Relaxed crystal structures

Tl3NbS4 (I-43m), relaxed in r2SCAN:
{"group": "I-43m", "cell": {"a": 7.731}, "sites": [["Tl", "6b", 0, 0.5, 0.5], ["Nb", "2a", 0, 0, 0], ["S", "8c", 0.1706, 0.1706, 0.1706]]}

Tl2Be3S4 (Ibam), relaxed in r2SCAN:
{"group": "Ibam", "cell": {"a": 5.193, "b": 10.171, "c": 13.213}, "sites": [["Tl", "8j", 0.2358, 0.124, 0], ["Be", "4b", 0.5, 0, 0.25], ["Be", "8g", 0, 0.2349, 0.25], ["S", "16k", 0.2258, 0.368, 0.1616]]}

K2TlTaS4 (I-42m), relaxed in r2SCAN:
{"group": "I-42m", "cell": {"a": 7.759, "c": 7.736}, "sites": [["Ta", "2a", 0, 0, 0], ["Tl", "2b", 0, 0, 0.5], ["K", "4c", 0, 0.5, 0], ["S", "8i", 0.1675, 0.1675, 0.1751]]}

TlAlS2 (C2/c), relaxed in r2SCAN:
{"group": "C2/c", "cell": {"a": 9.892, "b": 8.558, "c": 5.974, "beta": 125.74}, "sites": [["Tl", "4e", 0, 0.4198, 0.25], ["Al", "4e", 0, 0.9919, 0.25], ["S", "8f", 0.1502, 0.141, 0.1529]]}

Tl3SbS4 (I-43m), relaxed in r2SCAN:
{"group": "I-43m", "cell": {"a": 7.775}, "sites": [["Tl", "6b", 0, 0.5, 0.5], ["Sb", "2a", 0, 0, 0], ["S", "8c", 0.1751, 0.1751, 0.1751]]}

Tl3VS4 (I-43m), relaxed in r2SCAN:
{"group": "I-43m", "cell": {"a": 7.59}, "sites": [["Tl", "6b", 0, 0.5, 0.5], ["V", "2a", 0, 0, 0], ["S", "8c", 0.1639, 0.1639, 0.1639]]}
